Relaxed structures from a DFT study of Fe on Ga's site at the As core of the 90° Shockley partial in GaAs (F-43m)

They can include metastable forms and reference structures, such as a clean host or a free molecule. Learned potentials proposed many of the starting structures, and made any amorphous part.

The defect in the dipole's cell (As288FeGa287, net moment 5 μB), relaxed in r2SCAN:
576
Lattice="19.6274 -19.6999 0.0151 21.968 19.6999 -0.0305 0 0 16.0337" pbc="T T T"
Ga 22.723 -15.997 0.01
As 15.68 -13.53 0.01
As 22.624 -13.539 0.007
Ga 18.003 -12.708 0.011
As 10.981 -10.249 0.021
As 17.97 -10.248 0.008
Ga 20.291 -9.434 0.006
As 20.326 -6.975 0.006
As 27.204 -6.99 -0.003
Ga 22.643 -6.152 0.003
Ga 29.512 -6.21 0.022
Ga 8.596 -6.113 0.017
Ga 15.705 -6.137 0
As 8.503 -3.658 0.017
As 22.766 -3.692 0
As 29.562 -3.749 0.009
Ga 3.809 -2.864 0.014
Ga 18.192 -2.867 0
As 18.536 -0.423 0
Ga 1.103 0.416 0.021
As 35.444 2.827 0.003
As 21.143 2.871 -0.004
Ga 16.642 3.75 -0.001
Ga 23.472 3.709 -0.007
Ga 37.757 3.713 -0.013
As 30.602 6.107 0.03
As 16.711 6.185 0.005
As 23.582 6.163 -0.003
Ga 19.004 6.991 -0.002
Ga 25.912 6.978 0.002
Ga 32.939 6.962 -0.001
As 12.134 9.409 -0.013
As 19.023 9.437 0.002
As 25.947 9.438 -0.002
Ga 14.43 10.201 0.027
Ga 21.319 10.265 -0.006
Ga 28.273 10.263 0.01
As 21.279 12.72 -0.01
As 28.246 12.727 -0.006
Ga 16.689 13.464 -0.009
Ga 23.582 13.545 -0.013
As 23.471 16 -0.022
Ga 18.846 16.799 -0.021
As 3.445 -0.414 0.077
Ga 7.908 0.398 0.057
Ga 30.586 3.621 0.085
As 14.408 12.64 0.074
Ga 31.87 -3.018 0.214
Ga 13.889 0.618 0.268
As 32.428 -0.628 0.725
Ga 11.644 0.608 1.301
As 34.721 -0.617 1.742
Ga 12.18 -6.047 1.943
As 12.242 -3.566 1.851
As 28.791 -0.476 1.947
Ga 24.328 0.427 1.931
As 10.97 2.93 1.894
Ga 8.704 7.009 1.944
As 16.981 -16.815 2.011
Ga 19.287 -15.984 2.015
As 19.171 -13.532 2.012
As 26.046 -13.507 1.988
Ga 14.473 -12.741 2.016
Ga 21.477 -12.715 2.009
As 14.467 -10.259 2.009
As 21.44 -10.26 2.007
As 28.306 -10.26 1.988
Ga 30.615 -9.512 2.002
Ga 9.818 -9.385 2.03
Ga 16.803 -9.431 2.014
Ga 23.742 -9.434 2.006
As 30.607 -7.085 2.014
As 16.842 -6.963 2.018
As 23.77 -6.982 2.005
As 9.829 -6.894 2.016
Ga 19.179 -6.151 2.012
Ga 26.075 -6.176 1.999
As 5.023 -3.668 2.026
As 19.308 -3.691 2.016
As 26.167 -3.719 1.997
Ga 35.103 -3.037 2.008
Ga 21.645 -2.857 2.001
Ga 28.47 -2.935 2.009
Ga 14.686 -2.807 1.978
As 21.974 -0.409 1.983
Ga 17.502 0.411 2.031
Ga 39.27 0.432 1.971
As 4.237 2.872 1.999
As 17.718 2.869 2.003
As 24.638 2.874 1.986
Ga 34.155 3.576 2.008
Ga 20.02 3.699 2.003
Ga 27.009 3.671 1.997
Ga 6.492 3.752 1.96
Ga 13.212 3.819 1.967
As 27.089 6.141 2
As 34.102 6.077 1.995
As 13.27 6.238 2
As 20.128 6.154 2.002
Ga 29.437 6.947 2.04
Ga 15.575 6.982 2.01
Ga 22.435 6.988 2.002
As 15.582 9.417 2.026
As 22.472 9.446 2.001
As 29.463 9.434 2.014
Ga 17.871 10.239 2.008
Ga 24.786 10.273 2.001
As 17.832 12.687 2.008
As 24.76 12.733 1.995
Ga 20.116 13.524 1.996
Ga 27.078 13.571 2.001
As 20.002 15.977 1.983
Ga 22.282 16.817 1.98
As 21.955 19.273 1.985
Ga 32.891 -6.305 2.117
Ga 7.345 -2.79 2.063
As 15.212 -0.397 2.059
Ga 4.646 0.423 2.065
As 31.708 2.773 2.137
As 32.853 -3.873 2.239
As 7.03 -0.338 2.202
Ga 31.034 0.398 2.453
As 11.756 -0.36 3.632
Ga 11.193 -2.748 3.912
As 38.073 -0.429 3.914
Ga 27.647 0.405 3.902
Ga 35.691 0.416 3.88
Ga 9.858 3.8 3.923
As 9.846 6.231 3.941
As 20.439 -16.823 4.018
Ga 22.732 -15.995 4.021
As 15.677 -13.541 4.015
As 22.619 -13.545 4.014
Ga 18.001 -12.717 4.014
Ga 24.91 -12.723 4.007
As 10.982 -10.259 4.026
As 17.972 -10.258 4.013
As 24.866 -10.276 4.007
Ga 27.161 -9.48 3.997
Ga 13.306 -9.384 4.005
Ga 20.292 -9.441 4.011
As 20.329 -6.983 4.01
As 27.157 -7.046 4.005
As 13.325 -6.896 3.983
Ga 29.465 -6.335 4.012
Ga 22.642 -6.154 4.006
Ga 15.683 -6.107 4.02
Ga 8.674 -5.998 4.027
As 29.459 -3.92 3.999
As 36.235 -3.769 4.032
As 22.762 -3.698 4.002
As 15.78 -3.641 4.029
As 8.7 -3.491 4.031
Ga 3.783 -2.877 4.019
Ga 25.076 -2.876 3.997
Ga 18.163 -2.848 4.017
As 3.441 -0.422 4.017
As 25.348 -0.422 3.972
Ga 1.125 0.422 3.994
Ga 14.055 0.396 4.046
Ga 20.874 0.421 4.022
As 28.149 2.829 4.024
As 14.286 2.87 3.956
As 21.156 2.872 4.003
As 35.415 2.859 3.996
As 7.574 2.997 3.989
Ga 16.581 3.682 4.001
Ga 23.487 3.704 3.995
Ga 37.754 3.701 3.978
As 16.681 6.137 4.012
As 23.596 6.166 4
Ga 32.941 6.948 4.008
Ga 12.136 7.014 4.003
Ga 18.98 6.96 4.006
Ga 25.926 6.99 4.001
As 12.129 9.441 4.009
As 19.011 9.413 4.007
As 25.97 9.459 4.001
Ga 14.438 10.191 4.038
Ga 21.308 10.251 4.005
Ga 28.301 10.304 4.01
As 21.271 12.706 4
As 28.306 12.788 3.999
Ga 16.688 13.481 4.019
Ga 23.572 13.533 3.997
As 23.453 15.987 3.987
Ga 18.849 16.818 3.98
As 18.526 -0.405 4.075
Ga 30.57 3.614 4.132
As 30.597 6.1 4.073
As 14.423 12.621 4.08
Ga 31.668 -3.046 4.243
Ga 8.069 0.608 4.288
As 31.154 -0.64 4.771
Ga 10.308 0.598 5.326
As 28.851 -0.624 5.761
As 34.775 -0.48 5.927
Ga 39.248 0.42 5.928
As 10.941 2.922 5.905
As 16.959 -16.824 6.016
Ga 19.272 -15.996 6.02
As 19.161 -13.54 6.022
As 26.044 -13.505 6.025
Ga 14.51 -12.699 6.019
Ga 21.47 -12.724 6.02
As 21.432 -10.268 6.018
As 28.308 -10.261 6.002
As 14.486 -10.232 6.006
Ga 30.609 -9.486 6.029
Ga 9.818 -9.39 6.03
Ga 16.818 -9.422 6.015
Ga 23.734 -9.445 6.01
As 30.604 -7.057 6.035
As 16.856 -6.963 6.01
As 23.756 -6.995 6.012
As 9.829 -6.899 6.028
Ga 19.19 -6.151 6.013
Ga 26.06 -6.205 6.012
Ga 12.176 -6.049 6.007
As 26.127 -3.758 6.01
As 4.998 -3.698 6.014
As 19.319 -3.696 6.008
As 12.23 -3.563 6.005
Ga 28.426 -3.029 5.986
Ga 21.654 -2.863 6.008
Ga 35.076 -2.945 6.018
Ga 7.306 -2.81 6.014
As 21.99 -0.416 6.017
Ga 24.307 0.439 5.997
As 4.233 2.877 6.013
As 17.697 2.865 6.011
As 24.621 2.884 6.008
Ga 13.231 3.712 5.97
Ga 20.013 3.687 6.004
Ga 26.977 3.7 6.001
Ga 34.235 3.693 6.038
Ga 6.499 3.755 6.018
As 20.123 6.146 6.009
As 13.256 6.162 5.991
As 27.078 6.161 6.013
As 34.155 6.155 6.011
Ga 8.709 7 5.963
Ga 15.554 6.956 6.017
Ga 22.434 6.976 6.004
Ga 29.421 6.975 6.049
As 15.575 9.398 6.039
As 22.469 9.435 6.006
As 29.457 9.452 6.022
Ga 17.868 10.219 6.012
Ga 24.783 10.258 6.005
As 17.838 12.666 6.011
As 24.75 12.717 5.999
Ga 20.115 13.529 6.002
Ga 27.066 13.548 5.997
As 20.003 15.987 5.989
Ga 22.286 16.826 5.99
As 21.973 19.286 5.965
Ga 32.898 -6.294 6.093
Ga 14.642 -2.779 6.056
As 6.749 -0.401 6.094
Ga 4.468 0.414 6.055
Ga 17.326 0.42 6.071
As 32.865 -3.859 6.173
As 14.933 -0.33 6.197
As 31.908 2.825 6.151
Ga 32.549 0.443 6.46
As 10.198 -0.387 7.636
Ga 10.815 -2.773 7.912
As 25.508 -0.421 7.938
Ga 27.899 0.418 7.895
Ga 35.928 0.391 7.883
Ga 9.873 3.769 7.925
As 20.43 -16.825 8.027
Ga 22.723 -15.997 8.026
As 15.68 -13.529 8.027
As 22.624 -13.539 8.024
Ga 18.003 -12.708 8.028
Ga 24.906 -12.68 8.016
As 10.981 -10.249 8.038
As 17.97 -10.248 8.025
As 24.879 -10.236 8.016
Ga 13.315 -9.413 8.014
Ga 20.291 -9.434 8.022
Ga 27.183 -9.438 8.006
As 20.326 -6.975 8.023
As 27.203 -6.99 8.018
As 13.356 -6.94 7.99
Ga 22.643 -6.151 8.018
Ga 29.509 -6.207 8.034
Ga 8.596 -6.113 8.034
Ga 15.705 -6.137 8.017
As 36.224 -3.795 8.006
As 8.503 -3.658 8.033
As 15.833 -3.682 8.011
As 22.765 -3.691 8.017
As 29.56 -3.747 8.03
Ga 3.809 -2.864 8.031
Ga 18.193 -2.867 8.017
Ga 25.085 -2.863 8.009
As 18.536 -0.423 8.017
As 38.223 -0.436 7.965
Ga 1.103 0.416 8.038
Ga 20.856 0.422 8
As 35.445 2.828 8.02
As 7.629 2.879 7.999
As 21.143 2.871 8.012
As 28.186 2.858 7.982
As 14.36 3 8.007
Ga 16.642 3.75 8.016
Ga 23.473 3.709 8.01
Ga 37.757 3.713 8.005
As 30.602 6.107 8.047
As 9.84 6.204 7.962
As 16.711 6.185 8.022
As 23.583 6.163 8.014
Ga 12.137 6.977 7.994
Ga 19.004 6.99 8.015
Ga 25.912 6.978 8.019
Ga 32.939 6.962 8.016
As 12.133 9.41 8.003
As 19.023 9.437 8.02
As 25.947 9.438 8.015
Ga 14.429 10.202 8.042
Ga 21.32 10.265 8.011
Ga 28.273 10.263 8.027
As 21.279 12.72 8.008
As 28.247 12.727 8.011
Ga 16.686 13.463 8.009
Ga 23.582 13.544 8.005
As 23.471 16 7.995
Ga 18.846 16.799 7.997
As 3.445 -0.414 8.094
Ga 7.908 0.398 8.074
Ga 30.587 3.621 8.102
As 14.403 12.641 8.085
Ga 31.869 -3.019 8.233
Ga 13.889 0.618 8.286
As 32.428 -0.628 8.741
Ga 11.644 0.608 9.319
As 34.72 -0.618 9.759
As 12.242 -3.566 9.868
Ga 24.328 0.427 9.949
As 10.97 2.93 9.911
As 16.981 -16.815 10.028
Ga 19.287 -15.984 10.032
As 19.171 -13.532 10.029
As 26.046 -13.506 10.004
Ga 14.473 -12.741 10.033
Ga 21.477 -12.715 10.026
As 14.467 -10.259 10.026
As 21.44 -10.26 10.024
As 28.306 -10.256 10.006
Ga 30.615 -9.501 10.016
Ga 9.818 -9.385 10.046
Ga 16.803 -9.431 10.031
Ga 23.742 -9.434 10.023
As 30.585 -7.069 10.041
As 16.842 -6.963 10.035
As 23.768 -6.982 10.021
As 9.829 -6.894 10.033
Ga 19.179 -6.151 10.028
Ga 26.074 -6.177 10.021
Ga 12.18 -6.047 9.96
As 5.024 -3.668 10.043
As 19.308 -3.691 10.033
As 26.166 -3.719 10.014
Ga 35.1 -3.038 10.026
Ga 21.644 -2.858 10.018
Ga 28.47 -2.931 10.031
Ga 14.686 -2.807 9.995
As 28.791 -0.473 9.963
As 21.974 -0.409 10.001
Ga 17.502 0.411 10.048
Ga 39.27 0.432 9.988
As 4.238 2.872 10.015
As 17.718 2.869 10.021
As 24.638 2.874 10.003
Ga 34.155 3.577 10.025
Ga 20.02 3.699 10.02
Ga 27.009 3.671 10.014
Ga 6.493 3.753 9.976
Ga 13.212 3.819 9.985
As 27.089 6.14 10.017
As 34.101 6.077 10.012
As 13.27 6.238 10.018
As 20.128 6.154 10.019
Ga 8.704 7.012 9.962
Ga 15.574 6.983 10.027
Ga 22.435 6.988 10.019
As 15.58 9.419 10.043
As 22.472 9.446 10.018
As 29.463 9.434 10.031
Ga 17.869 10.239 10.025
Ga 24.786 10.273 10.018
As 17.83 12.687 10.025
As 24.76 12.733 10.012
Ga 20.114 13.524 10.013
Ga 27.079 13.571 10.018
As 20.002 15.977 10.001
Ga 22.282 16.817 9.997
As 21.955 19.274 10.002
Ga 32.88 -6.31 10.131
Ga 7.345 -2.791 10.08
As 15.212 -0.398 10.076
Ga 4.647 0.424 10.082
Ga 29.436 6.947 10.057
As 7.03 -0.338 10.219
As 31.709 2.772 10.155
As 32.849 -3.878 10.256
Ga 31.035 0.397 10.47
As 11.756 -0.36 11.649
Ga 11.193 -2.748 11.929
As 38.072 -0.429 11.931
Ga 27.646 0.404 11.918
Ga 35.689 0.415 11.896
Ga 9.858 3.801 11.94
As 20.44 -16.822 12.034
Ga 22.733 -15.993 12.038
As 15.676 -13.541 12.032
As 22.62 -13.542 12.031
Ga 18.001 -12.717 12.031
Ga 24.913 -12.721 12.024
As 10.982 -10.259 12.043
As 17.972 -10.258 12.03
As 24.867 -10.273 12.024
Ga 27.162 -9.468 12.014
Ga 13.306 -9.384 12.022
Ga 20.292 -9.441 12.028
As 20.328 -6.983 12.027
As 27.185 -7.028 12.021
As 13.325 -6.896 12
Fe 29.476 -6.343 12.036
Ga 22.641 -6.155 12.024
Ga 15.682 -6.107 12.037
Ga 8.674 -5.998 12.044
As 29.449 -3.959 12.007
As 36.233 -3.769 12.048
As 22.762 -3.699 12.019
As 15.78 -3.641 12.046
As 8.7 -3.491 12.047
Ga 3.783 -2.876 12.035
Ga 25.076 -2.877 12.014
Ga 18.163 -2.848 12.034
As 3.442 -0.422 12.034
As 25.348 -0.423 11.989
Ga 1.125 0.422 12.011
Ga 20.874 0.421 12.039
As 28.149 2.828 12.041
As 14.286 2.87 11.973
As 21.156 2.872 12.02
As 35.415 2.858 12.013
As 7.574 2.998 12.005
Ga 16.581 3.683 12.018
Ga 23.487 3.704 12.012
Ga 37.754 3.701 11.995
As 16.681 6.138 12.028
As 9.846 6.233 11.958
As 23.596 6.165 12.017
Ga 32.941 6.948 12.025
Ga 12.135 7.019 12.019
Ga 18.98 6.961 12.022
Ga 25.926 6.989 12.018
As 12.127 9.447 12.025
As 19.01 9.413 12.024
As 25.97 9.459 12.017
Ga 21.307 10.251 12.022
Ga 28.301 10.304 12.027
As 21.27 12.706 12.017
As 28.307 12.788 12.016
Ga 16.682 13.479 12.036
Ga 23.571 13.533 12.013
As 23.454 15.987 12.003
Ga 18.847 16.818 11.997
As 18.526 -0.405 12.091
Ga 14.055 0.396 12.063
Ga 30.569 3.613 12.149
As 30.597 6.1 12.09
Ga 14.436 10.193 12.055
As 14.416 12.622 12.097
Ga 31.654 -3.056 12.258
Ga 8.07 0.608 12.305
As 31.152 -0.646 12.787
Ga 10.309 0.599 13.343
As 28.851 -0.629 13.776
As 34.774 -0.482 13.944
Ga 39.248 0.42 13.945
As 10.941 2.922 13.921
As 16.959 -16.824 14.033
Ga 19.272 -15.996 14.037
As 19.161 -13.54 14.038
As 26.045 -13.504 14.042
Ga 14.509 -12.7 14.036
Ga 21.47 -12.724 14.037
As 21.431 -10.268 14.035
As 28.309 -10.257 14.017
As 14.485 -10.232 14.023
Ga 30.611 -9.476 14.047
Ga 9.818 -9.39 14.047
Ga 16.818 -9.422 14.032
Ga 23.733 -9.445 14.027
As 16.856 -6.963 14.027
As 23.753 -6.996 14.031
As 30.592 -7.041 14.042
As 9.829 -6.899 14.045
Ga 19.189 -6.151 14.03
Ga 26.06 -6.209 14.023
Ga 12.176 -6.05 14.024
As 26.128 -3.762 14.025
As 4.999 -3.698 14.031
As 19.318 -3.696 14.025
As 12.23 -3.563 14.022
Ga 28.429 -3.036 13.994
Ga 21.654 -2.864 14.025
Ga 35.072 -2.947 14.033
Ga 7.306 -2.81 14.03
As 21.99 -0.417 14.034
Ga 24.307 0.438 14.014
As 4.234 2.877 14.03
As 17.697 2.865 14.028
As 24.621 2.883 14.025
Ga 13.231 3.712 13.986
Ga 20.013 3.687 14.021
Ga 26.976 3.7 14.018
Ga 6.499 3.756 14.035
As 20.123 6.147 14.026
As 13.256 6.162 14.006
As 27.078 6.161 14.03
As 34.154 6.154 14.028
Ga 8.709 7.003 13.979
Ga 15.554 6.957 14.034
Ga 22.434 6.976 14.021
As 22.469 9.435 14.023
As 29.457 9.452 14.039
Ga 17.867 10.219 14.028
Ga 24.783 10.258 14.021
As 17.837 12.666 14.026
As 24.751 12.717 14.016
Ga 20.114 13.529 14.018
Ga 27.066 13.548 14.014
As 20.003 15.987 14.005
Ga 22.286 16.826 14.006
As 21.973 19.286 13.981
Ga 32.894 -6.3 14.118
Ga 14.642 -2.779 14.073
As 6.749 -0.401 14.111
Ga 4.469 0.414 14.071
Ga 17.326 0.42 14.088
Ga 34.233 3.691 14.055
Ga 29.421 6.975 14.066
As 15.574 9.399 14.055
As 32.86 -3.863 14.188
As 14.933 -0.33 14.214
As 31.907 2.823 14.168
Ga 32.548 0.44 14.477
As 10.198 -0.387 15.653
Ga 10.815 -2.773 15.929
Ga 27.9 0.417 15.913
Ga 35.927 0.391 15.899
Ga 9.873 3.77 15.941
As 20.43 -16.825 16.043
Ga 24.906 -12.68 16.033
As 24.879 -10.236 16.033
Ga 13.315 -9.413 16.031
Ga 27.183 -9.438 16.021
As 13.356 -6.94 16.007
As 36.224 -3.795 16.02
As 15.833 -3.682 16.028
Ga 25.086 -2.864 16.025
As 25.508 -0.422 15.954
As 38.223 -0.436 15.982
Ga 20.856 0.422 16.017
As 7.63 2.879 16.015
As 28.186 2.857 15.999
As 14.36 3 16.023
As 9.84 6.204 15.977
Ga 12.138 6.977 16.007
